Relaxed structures from a DFT study of Al on Hf's site in HfO2 (Pca21)

They can include metastable forms and reference structures, such as a clean host or a free molecule. Learned potentials proposed many of the starting structures, and made any amorphous part.

A periodic cell (AlHf47O96, charge -1), relaxed in HSE06:
144
Lattice="-5.245 -10.0681 5.0615 -5.245 5.0341 -10.1229 5.245 -5.0341 -10.1229" pbc="T T T"
Hf -0.142 -1.177 -17.706
O -1.42 -4.835 -16.461
O -1.422 0.176 -16.45
O -3.322 -2.889 -15.852
O -0.714 -2.177 -15.912
Hf -2.457 -6.19 -15.189
Hf 0.168 -3.859 -15.195
Hf -2.471 -1.178 -15.206
O -3.852 -0.198 -13.97
O -3.833 -5.224 -13.904
O -1.217 -4.834 -13.916
O -1.22 0.184 -13.92
O -4.522 -7.886 -13.36
O -1.913 -7.204 -13.393
O -4.551 -2.869 -13.352
O 0.706 -2.853 -13.406
O -1.932 -2.166 -13.371
Hf -0.175 -6.198 -12.661
Hf 2.443 -3.861 -12.651
Hf -2.807 1.169 -12.674
Hf -2.773 -8.874 -12.627
Hf -5.41 -6.206 -12.638
Hf -2.797 -3.861 -12.635
Hf -0.175 -1.188 -12.639
O -4.035 -10.242 -11.376
O -1.415 -9.883 -11.368
O -4.041 -5.216 -11.37
O 1.205 -5.225 -11.431
O -1.416 -4.845 -11.358
O 3.845 -4.835 -11.391
O -4.034 -0.187 -11.414
O -1.417 0.192 -11.389
O -0.713 -7.217 -10.878
O 1.905 -2.833 -10.896
O -3.316 2.172 -10.857
O -3.313 -7.889 -10.805
O -5.959 -7.217 -10.839
O -3.338 -2.856 -10.841
O -5.961 -2.168 -10.835
O -0.705 -2.182 -10.845
Hf -2.451 -11.24 -10.109
Hf -5.07 -8.892 -10.106
Hf 2.815 -6.189 -10.123
Hf -5.072 -3.853 -10.107
Hf 0.183 -3.904 -10.072
Hf -2.438 -1.184 -10.129
Hf -5.07 1.169 -10.128
Hf 0.174 -8.82 -10.043
Hf -2.393 -6.214 -10.048
O 1.593 -5.047 -9.003
O -6.45 -4.856 -8.851
O -3.827 -0.191 -8.872
O -6.451 0.191 -8.866
O -1.214 0.178 -8.853
O -3.832 -10.251 -8.847
O -1.209 -9.876 -8.835
O -3.805 -5.208 -8.842
O -1.095 -4.953 -8.788
O 4.125 -4.866 -8.849
O -1.908 -12.247 -8.319
O -4.535 -7.886 -8.306
O 0.672 -7.74 -8.251
O -7.159 -7.209 -8.307
O 3.351 -7.194 -8.315
O -4.535 -2.864 -8.3
O 0.721 -2.822 -8.317
O -7.166 -2.169 -8.313
O -1.906 -2.202 -8.335
O -4.521 2.176 -8.333
O -1.888 -7.206 -8.238
Hf -0.174 -11.242 -7.57
Hf -2.789 -8.888 -7.569
Hf 2.41 -8.814 -7.564
Hf -5.41 -6.206 -7.579
Hf -8.033 -3.859 -7.586
Hf -2.752 -3.884 -7.575
Hf 2.454 -3.882 -7.601
Hf -5.417 -1.17 -7.599
Hf -0.17 -1.181 -7.586
Hf -2.788 1.172 -7.595
Al -0.335 -6.339 -7.412
O 1.117 -5.301 -6.469
O -4.05 -10.246 -6.317
O 1.193 -10.247 -6.31
O -1.428 -9.897 -6.309
O -9.269 -5.22 -6.323
O -4.04 -5.224 -6.311
O -1.426 -4.909 -6.325
O -6.654 -4.84 -6.318
O -4.031 -0.186 -6.343
O -1.413 0.183 -6.322
O -0.701 -12.244 -5.775
O -3.339 -7.902 -5.764
O -5.944 -7.201 -5.779
O -0.717 -7.223 -5.78
O -3.318 -2.873 -5.78
O 1.905 -2.906 -5.771
O -8.566 -2.848 -5.792
O -5.945 -2.159 -5.782
O -0.72 -2.205 -5.804
O -3.335 2.186 -5.803
Hf -7.689 -6.213 -5.05
Hf 0.156 -3.931 -5.133
Hf -5.074 -3.849 -5.054
Hf -2.447 -1.183 -5.056
Hf 0.188 -13.925 -5.049
Hf -2.466 -11.261 -5.047
Hf -5.08 -8.892 -5.049
Hf 0.15 -8.889 -5.042
Hf -2.464 -6.217 -5.047
O -3.834 -10.245 -3.787
O -1.215 -9.881 -3.778
O -9.033 -5.208 -3.782
O -3.834 -5.217 -3.773
O -6.438 -4.843 -3.782
O -1.218 -4.846 -3.797
O -3.836 -0.181 -3.822
O -1.201 0.175 -3.799
O -1.904 -12.252 -3.259
O -7.147 -7.211 -3.252
O 0.706 -2.872 -3.277
O -4.531 -2.846 -3.258
O -4.541 -7.891 -3.236
O -1.92 -7.213 -3.244
O -1.921 -2.166 -3.242
Hf -2.795 -8.895 -2.514
Hf -5.408 -6.194 -2.502
Hf -0.183 -6.212 -2.529
Hf -2.8 -3.85 -2.511
Hf -0.156 -1.194 -2.532
O -4.037 -10.267 -1.253
O -1.416 -4.85 -1.267
O -1.423 -9.891 -1.25
O -4.043 -5.197 -1.227
O -3.332 -7.886 -0.714
O -5.955 -7.212 -0.713
O -3.322 -2.851 -0.7
O -0.68 -2.182 -0.739
Hf -2.461 -11.271 0.007
Hf -5.074 -8.892 0.01
Hf -2.463 -6.186 0.021
O -3.825 -10.252 1.27
O -3.834 -5.156 1.3
O -4.53 -7.88 1.805

A periodic cell (AlHf47O96, charge -1), relaxed in DD-r2SCAN (21.2% exact exchange):
144
Lattice="-5.2256 -10.0338 5.043 -5.2256 5.0169 -10.086 5.2256 -5.0169 -10.086" pbc="T T T"
Hf -0.145 -1.171 -17.642
O -1.41 -4.814 -16.401
O -1.412 0.18 -16.39
O -3.306 -2.89 -15.781
O -0.708 -2.163 -15.842
Hf -2.467 -1.173 -15.152
Hf -2.451 -6.169 -15.134
Hf 0.163 -3.849 -15.14
O -3.83 -5.215 -13.853
O -1.223 -4.814 -13.867
O -3.85 -0.206 -13.917
O -1.226 0.188 -13.87
O -4.514 -7.869 -13.298
O -1.915 -7.174 -13.333
O -4.544 -2.869 -13.289
O 0.694 -2.853 -13.345
O -1.934 -2.153 -13.31
Hf -2.765 -8.848 -12.581
Hf -5.393 -6.186 -12.591
Hf -0.177 -6.176 -12.616
Hf -2.788 -3.852 -12.589
Hf 2.432 -3.851 -12.605
Hf -0.177 -1.183 -12.594
Hf -2.798 1.161 -12.626
O 1.206 -5.215 -11.388
O -4.015 -0.194 -11.371
O -4.015 -10.215 -11.334
O -1.403 -9.843 -11.325
O -4.019 -5.208 -11.327
O -1.405 -4.825 -11.322
O 3.835 -4.814 -11.349
O -1.407 0.196 -11.348
O -3.298 -7.871 -10.752
O -5.934 -7.187 -10.786
O -0.708 -7.185 -10.827
O -3.322 -2.856 -10.788
O 1.9 -2.832 -10.845
O -5.936 -2.154 -10.782
O -0.7 -2.168 -10.792
O -3.302 2.155 -10.804
Hf -2.445 -11.2 -10.071
Hf -5.055 -8.866 -10.069
Hf 2.798 -6.168 -10.085
Hf -5.058 -3.845 -10.07
Hf -2.434 -1.179 -10.091
Hf -5.056 1.163 -10.09
Hf 0.168 -8.795 -10.008
Hf -2.389 -6.189 -10.013
Hf 0.177 -3.893 -10.037
O 1.569 -5.042 -8.963
O -3.829 -10.223 -8.814
O -1.216 -9.836 -8.803
O -3.807 -5.201 -8.81
O -1.118 -4.913 -8.763
O -6.44 -4.835 -8.819
O 4.096 -4.844 -8.817
O -3.826 -0.197 -8.839
O -6.441 0.197 -8.832
O -1.221 0.183 -8.822
O -1.91 -12.199 -8.276
O -4.527 -7.868 -8.263
O -7.142 -7.179 -8.264
O 3.329 -7.163 -8.271
O -4.528 -2.865 -8.258
O 0.708 -2.822 -8.273
O -7.149 -2.155 -8.27
O -1.912 -2.183 -8.288
O -4.515 2.16 -8.289
O 0.66 -7.721 -8.207
O -1.886 -7.169 -8.19
Hf -5.393 -6.183 -7.551
Hf -2.742 -3.877 -7.552
Hf 2.441 -3.874 -7.574
Hf -8.006 -3.849 -7.558
Hf -5.4 -1.166 -7.571
Hf -0.173 -1.176 -7.559
Hf -2.78 1.165 -7.567
Hf -0.176 -11.202 -7.543
Hf -2.78 -8.858 -7.542
Hf 2.4 -8.79 -7.538
Al -0.332 -6.325 -7.369
O 1.119 -5.294 -6.441
O -4.03 -10.218 -6.295
O 1.195 -10.22 -6.287
O -1.417 -9.858 -6.286
O -9.231 -5.21 -6.3
O -4.02 -5.214 -6.289
O -1.413 -4.897 -6.306
O -6.625 -4.819 -6.295
O -4.01 -0.194 -6.319
O -1.403 0.187 -6.298
O -8.531 -2.848 -5.758
O -0.713 -2.192 -5.769
O -3.319 2.169 -5.769
O -0.696 -12.195 -5.741
O -3.323 -7.884 -5.729
O -5.919 -7.17 -5.745
O -0.71 -7.195 -5.741
O -3.3 -2.875 -5.745
O 1.902 -2.907 -5.737
O -5.919 -2.147 -5.749
Hf 0.152 -3.919 -5.112
Hf 0.183 -13.881 -5.031
Hf -2.461 -11.222 -5.029
Hf -5.066 -8.866 -5.031
Hf 0.147 -8.866 -5.021
Hf -7.665 -6.191 -5.031
Hf -2.459 -6.195 -5.029
Hf -5.058 -3.84 -5.036
Hf -2.443 -1.18 -5.038
O -3.831 -10.217 -3.774
O -1.222 -9.844 -3.764
O -9.012 -5.197 -3.769
O -3.831 -5.207 -3.76
O -6.426 -4.822 -3.768
O -1.226 -4.825 -3.784
O -3.833 -0.188 -3.808
O -1.209 0.18 -3.784
O 0.693 -2.871 -3.252
O -1.906 -12.206 -3.235
O -4.534 -7.873 -3.212
O -7.131 -7.18 -3.227
O -1.923 -7.181 -3.217
O -4.523 -2.845 -3.234
O -1.924 -2.152 -3.217
Hf -2.788 -8.869 -2.505
Hf -5.391 -6.173 -2.493
Hf -0.185 -6.19 -2.519
Hf -2.792 -3.84 -2.502
Hf -0.16 -1.189 -2.522
O -1.406 -4.829 -1.262
O -4.017 -10.24 -1.249
O -1.412 -9.853 -1.245
O -4.024 -5.186 -1.224
O -3.317 -7.868 -0.698
O -5.93 -7.181 -0.698
O -3.307 -2.851 -0.685
O -0.676 -2.168 -0.723
Hf -2.456 -11.232 0.008
Hf -5.06 -8.865 0.01
Hf -2.458 -6.165 0.021
O -3.823 -10.225 1.266
O -3.832 -5.147 1.295
O -4.523 -7.862 1.811

A periodic cell (AlHf47O96, charge -1), relaxed in r2SCAN:
144
Lattice="-5.2462 -10.0603 5.0588 -5.2462 5.0301 -10.1176 5.2462 -5.0301 -10.1176" pbc="T T T"
Hf -0.145 -1.175 -17.699
O -1.421 -4.825 -16.45
O -1.422 0.182 -16.439
O -0.71 -2.169 -15.89
O -3.321 -2.893 -15.834
Hf -2.461 -6.185 -15.183
Hf 0.164 -3.86 -15.189
Hf -2.476 -1.175 -15.201
O -3.861 -0.207 -13.961
O -3.84 -5.229 -13.894
O -1.224 -4.824 -13.907
O -1.227 0.19 -13.911
O -1.924 -7.193 -13.374
O 0.695 -2.86 -13.386
O -1.944 -2.16 -13.352
O -4.533 -7.888 -13.339
O -4.563 -2.874 -13.332
Hf -0.178 -6.193 -12.657
Hf -2.81 1.164 -12.669
Hf -2.777 -8.871 -12.622
Hf -5.414 -6.201 -12.633
Hf -2.8 -3.861 -12.63
Hf 2.44 -3.861 -12.646
Hf -0.179 -1.187 -12.635
O -4.036 -10.243 -11.368
O -1.414 -9.869 -11.358
O -4.041 -5.223 -11.36
O 1.204 -5.23 -11.421
O -1.417 -4.834 -11.35
O 3.844 -4.825 -11.381
O -4.034 -0.196 -11.406
O -1.417 0.199 -11.381
O -0.709 -7.206 -10.862
O 1.909 -2.839 -10.879
O -3.31 -7.891 -10.786
O -5.957 -7.207 -10.821
O -3.335 -2.862 -10.822
O -5.958 -2.161 -10.816
O -0.701 -2.176 -10.826
O -3.313 2.162 -10.837
Hf -2.455 -11.231 -10.105
Hf -5.075 -8.89 -10.103
Hf 2.811 -6.185 -10.119
Hf -5.077 -3.853 -10.103
Hf 0.178 -3.905 -10.069
Hf -2.442 -1.183 -10.126
Hf -5.075 1.165 -10.124
Hf 0.169 -8.817 -10.041
Hf -2.398 -6.209 -10.046
O 1.585 -5.053 -8.991
O -3.835 -0.2 -8.865
O -6.461 0.198 -8.859
O -3.84 -10.252 -8.84
O -1.216 -9.863 -8.828
O -3.812 -5.213 -8.835
O -1.1 -4.944 -8.782
O 4.12 -4.856 -8.841
O -6.458 -4.847 -8.843
O -1.221 0.183 -8.846
O -1.919 -12.233 -8.302
O -4.547 -7.887 -8.29
O -7.171 -7.198 -8.289
O 3.341 -7.182 -8.297
O -4.547 -2.87 -8.282
O 0.71 -2.829 -8.298
O -7.178 -2.162 -8.296
O -1.918 -2.196 -8.318
O -4.534 2.165 -8.316
O 0.663 -7.739 -8.239
O -1.897 -7.196 -8.22
Hf -0.177 -11.233 -7.569
Hf -2.793 -8.884 -7.568
Hf 2.406 -8.811 -7.564
Hf -5.414 -6.2 -7.576
Hf -8.038 -3.859 -7.584
Hf -2.755 -3.885 -7.574
Hf 2.453 -3.881 -7.598
Hf -5.422 -1.169 -7.597
Hf -0.173 -1.18 -7.584
Hf -2.792 1.167 -7.593
Al -0.338 -6.334 -7.403
O 1.118 -5.305 -6.462
O -4.052 -10.247 -6.312
O 1.193 -10.248 -6.304
O -1.428 -9.883 -6.304
O -9.272 -5.225 -6.317
O -4.041 -5.229 -6.306
O -1.426 -4.906 -6.322
O -6.656 -4.83 -6.312
O -4.031 -0.196 -6.337
O -1.414 0.189 -6.316
O -0.697 -12.229 -5.759
O -5.941 -7.19 -5.763
O -0.714 -7.214 -5.762
O -8.563 -2.854 -5.776
O -3.313 -2.88 -5.764
O 1.91 -2.912 -5.753
O -5.942 -2.153 -5.766
O -0.715 -2.199 -5.788
O -3.332 2.176 -5.787
O -3.336 -7.904 -5.748
Hf 0.153 -3.93 -5.131
Hf -5.079 -3.849 -5.053
Hf -2.452 -1.182 -5.055
Hf 0.184 -13.917 -5.049
Hf -2.471 -11.252 -5.047
Hf -5.086 -8.889 -5.049
Hf 0.146 -8.887 -5.04
Hf -7.695 -6.208 -5.049
Hf -2.47 -6.212 -5.045
O -3.841 -10.246 -3.783
O -1.222 -9.867 -3.773
O -9.042 -5.213 -3.778
O -3.842 -5.222 -3.769
O -6.446 -4.833 -3.778
O -1.225 -4.835 -3.794
O -3.844 -0.19 -3.817
O -1.208 0.181 -3.794
O 0.695 -2.877 -3.261
O -1.915 -12.237 -3.246
O -4.553 -7.893 -3.221
O -7.16 -7.201 -3.237
O -1.932 -7.201 -3.227
O -4.543 -2.851 -3.245
O -1.932 -2.159 -3.227
Hf -2.799 -8.892 -2.514
Hf -5.412 -6.189 -2.502
Hf -0.186 -6.206 -2.53
Hf -2.804 -3.85 -2.512
Hf -0.16 -1.193 -2.531
O -4.038 -10.269 -1.25
O -1.416 -4.841 -1.264
O -1.423 -9.877 -1.246
O -4.045 -5.202 -1.225
O -3.328 -7.888 -0.7
O -5.952 -7.201 -0.699
O -3.319 -2.857 -0.689
O -0.676 -2.175 -0.724
Hf -2.465 -11.262 0.006
Hf -5.079 -8.889 0.008
Hf -2.467 -6.181 0.019
O -3.832 -10.253 1.272
O -3.842 -5.162 1.301
O -4.542 -7.883 1.817
